Relaxed crystal structures

C4H6O3N2 (P212121), relaxed in r2SCAN+D4:
{"group": "P2_12_12_1", "cell": {"a": 6.398, "b": 7.887, "c": 10.722}, "sites": [["C", "4a", 0.1245, 0.0549, 0.2646], ["C", "4a", 0.1183, 0.8209, 0.6686], ["C", "4a", 0.1367, 0.687, 0.5676], ["C", "4a", 0.2417, 0.9869, 0.6485], ["H", "4a", 0.0476, 0.3381, 0.8103], ["H", "4a", 0.0384, 0.5867, 0.2537], ["H", "4a", 0.136, 0.9694, 0.3441], ["H", "4a", 0.1427, 0.4428, 0.5406], ["H", "4a", 0.1457, 0.0995, 0.6569], ["H", "4a", 0.1731, 0.0098, 0.0614], ["O", "4a", 0.1288, 0.3002, 0.4494], ["O", "4a", 0.1368, 0.5319, 0.6117], ["O", "4a", 0.1432, 0.7254, 0.4578], ["N", "4a", 0.2364, 0.6792, 0.8647], ["N", "4a", 0.2462, 0.7924, 0.7804]]}

C4HN5 (P21/c), relaxed in r2SCAN+D4:
{"group": "P2_1/c", "cell": {"a": 5.998, "b": 10.968, "c": 7.516, "beta": 94.26}, "sites": [["C", "4e", 0.0239, 0.1512, 0.3167], ["C", "4e", 0.1766, 0.7065, 0.2527], ["C", "4e", 0.1988, 0.0959, 0.23], ["C", "4e", 0.2285, 0.0818, 0.0469], ["H", "4e", 0.3505, 0.0684, 0.626], ["N", "4e", 0.0755, 0.1434, 0.4927], ["N", "4e", 0.2514, 0.0711, 0.8966], ["N", "4e", 0.2682, 0.0867, 0.5049], ["N", "4e", 0.3415, 0.749, 0.8087], ["N", "4e", 0.3512, 0.0555, 0.3552]]}

C3O6N8 (P21212), relaxed in r2SCAN+D4:
{"group": "P2_12_12", "cell": {"a": 7.627, "b": 16.986, "c": 6.407}, "sites": [["C", "4c", 0.0597, 0.153, 0.2297], ["C", "4c", 0.1517, 0.8526, 0.0391], ["C", "4c", 0.1981, 0.1303, 0.378], ["O", "4c", 0.0047, 0.6643, 0.6542], ["O", "4c", 0.0105, 0.9125, 0.621], ["O", "4c", 0.1892, 0.5399, 0.8613], ["O", "4c", 0.19, 0.7551, 0.5625], ["O", "4c", 0.1921, 0.5048, 0.5353], ["O", "4c", 0.2218, 0.1448, 0.7453], ["N", "4c", 0.0413, 0.2261, 0.1454], ["N", "4c", 0.0594, 0.899, 0.1669], ["N", "4c", 0.0951, 0.777, 0.0203], ["N", "4c", 0.1006, 0.4029, 0.1657], ["N", "4c", 0.1293, 0.1205, 0.6068], ["N", "4c", 0.1494, 0.6891, 0.6133], ["N", "4c", 0.2118, 0.3807, 0.0718], ["N", "4c", 0.2209, 0.5493, 0.6783]]}

C6H8N10 (P21/c), relaxed in r2SCAN+D4:
{"group": "P2_1/c", "cell": {"a": 5.931, "b": 7.838, "c": 10.242, "beta": 104.52}, "sites": [["C", "4e", 0.0889, 0.0698, 0.016], ["C", "4e", 0.2076, 0.1687, 0.4732], ["C", "4e", 0.417, 0.1779, 0.1508], ["H", "4e", 0.0599, 0.029, 0.3096], ["H", "4e", 0.3158, 0.554, 0.9093], ["H", "4e", 0.2967, 0.7403, 0.7036], ["H", "4e", 0.3941, 0.5523, 0.1877], ["N", "4e", 0.0491, 0.2056, 0.9361], ["N", "4e", 0.1767, 0.0258, 0.3998], ["N", "4e", 0.268, 0.0444, 0.1211], ["N", "4e", 0.3914, 0.1751, 0.5811], ["N", "4e", 0.3997, 0.6596, 0.2439]]}

C6ON4 (P21/c), relaxed in r2SCAN+D4:
{"group": "P2_1/c", "cell": {"a": 9.526, "b": 6.014, "c": 11.99, "beta": 111.46}, "sites": [["C", "4e", 0.0829, 0.178, 0.3586], ["C", "4e", 0.2182, 0.0459, 0.3882], ["C", "4e", 0.2232, 0.6606, 0.9507], ["C", "4e", 0.2407, 0.1998, 0.1993], ["C", "4e", 0.301, 0.0562, 0.3022], ["C", "4e", 0.3792, 0.641, 0.7886], ["O", "4e", 0.3566, 0.1627, 0.4162], ["N", "4e", 0.0253, 0.7167, 0.6732], ["N", "4e", 0.1882, 0.182, 0.6195], ["N", "4e", 0.2319, 0.6699, 0.4974], ["N", "4e", 0.4403, 0.698, 0.2812]]}

CH4O2N2 (P212121), relaxed in r2SCAN+D4:
{"group": "P2_12_12_1", "cell": {"a": 4.581, "b": 7.333, "c": 8.593}, "sites": [["C", "4a", 0.1153, 0.015, 0.4935], ["H", "4a", 0.0603, 0.2249, 0.8533], ["H", "4a", 0.1562, 0.8513, 0.7703], ["H", "4a", 0.2123, 0.3469, 0.7055], ["H", "4a", 0.2969, 0.5121, 0.9163], ["O", "4a", 0.0426, 0.1221, 0.3851], ["O", "4a", 0.1494, 0.0724, 0.0032], ["N", "4a", 0.0449, 0.3435, 0.7876], ["N", "4a", 0.083, 0.5004, 0.8838]]}
